Relaxed structures: P42/mnm IrO2(110) on R-3m HgIn(11-20)

4 cells of IrO2(110) on 3 of HgIn(11-20), with [001] along [1-100]; the film is strained by +2.6% and +0.6% in the plane and −0.2% along its normal. The learned potential PET-MAD placed the film on the substrate, for up to three pairs of terminations. DFT then relaxed up to 6 Å on each side of the interface, with the rest of the substrate held and the rest of the film rigid, and the same atoms of each slab alone.

The strained slab of P42/mnm IrO2(110) alone (32 Ir and 64 O atoms), relaxed in r2SCAN+rVV10:
96
Lattice="-2.7966 5.7083 0 -11.6517 -5.7083 0 0 0 25.6" pbc="T T F"
O -10.524 -3.154 6.904
O -11.922 -0.3 6.903
O -4.698 -0.3 6.904
O -6.096 2.554 6.903
O -11.623 -5.462 8.036
O -8.027 -3.701 8.036
O -13.021 -2.608 8.036
O -5.797 -2.608 8.036
O -9.425 -0.847 8.036
O -2.201 -0.847 8.036
O -7.195 0.246 8.036
O -3.599 2.008 8.036
Ir -9.825 -4.582 8.057
Ir -11.223 -1.727 8.057
Ir -7.611 -1.727 8.135
Ir -3.999 -1.728 8.057
Ir -9.009 1.127 8.135
Ir -5.397 1.127 8.057
Ir -1.785 1.127 8.135
Ir -3.183 3.981 8.135
O -10.526 -3.156 9.278
O -11.924 -0.302 9.278
O -4.7 -0.302 9.278
O -6.098 2.553 9.278
O -7.616 -1.732 10.035
O -9.015 1.122 10.035
O -1.791 1.122 10.035
O -3.189 3.977 10.035
O -10.946 -5.132 11.217
O -8.713 -4.038 11.219
Ir -10.529 -3.157 11.218
Ir -6.916 -3.159 11.226
O -12.345 -2.278 11.217
O -5.12 -2.278 11.217
O -10.111 -1.183 11.219
O -2.886 -1.184 11.219
Ir -11.927 -0.303 11.218
Ir -8.314 -0.304 11.226
Ir -4.702 -0.304 11.218
Ir -1.09 -0.304 11.226
O -6.518 0.576 11.217
O -4.285 1.67 11.219
Ir -2.489 2.55 11.226
Ir -6.101 2.55 11.218
O -7.617 -1.732 12.425
O -9.015 1.122 12.425
O -1.791 1.122 12.425
O -3.189 3.976 12.425
O -10.529 -3.157 13.175
O -11.927 -0.303 13.175
O -4.703 -0.303 13.175
O -6.101 2.551 13.175
O -11.623 -5.462 14.387
Ir -9.83 -4.585 14.387
O -8.039 -3.706 14.402
O -13.021 -2.608 14.387
O -5.797 -2.608 14.387
Ir -11.228 -1.731 14.387
Ir -7.617 -1.728 14.391
Ir -4.004 -1.731 14.387
O -9.437 -0.852 14.402
O -2.213 -0.852 14.402
O -7.195 0.246 14.387
Ir -9.015 1.126 14.391
Ir -5.402 1.123 14.387
Ir -1.791 1.126 14.391
O -3.611 2.002 14.402
Ir -3.189 3.98 14.391
O -10.545 -3.166 15.58
O -11.943 -0.312 15.58
O -4.719 -0.312 15.58
O -6.117 2.543 15.58
O -7.606 -1.72 16.333
O -9.005 1.134 16.333
O -1.78 1.134 16.333
O -3.179 3.988 16.333
Ir -10.515 -3.144 17.491
Ir -11.914 -0.29 17.491
Ir -4.69 -0.29 17.491
Ir -6.088 2.565 17.491
O -10.926 -5.117 17.625
O -8.705 -4.029 17.622
Ir -6.902 -3.145 17.581
O -12.325 -2.263 17.625
O -5.101 -2.263 17.625
O -10.104 -1.175 17.622
O -2.879 -1.175 17.622
Ir -8.3 -0.29 17.581
Ir -1.076 -0.29 17.581
O -6.499 0.591 17.625
O -4.278 1.679 17.622
Ir -2.475 2.564 17.581
O -7.604 -1.719 18.718
O -9.002 1.135 18.718
O -1.778 1.135 18.718
O -3.176 3.99 18.718
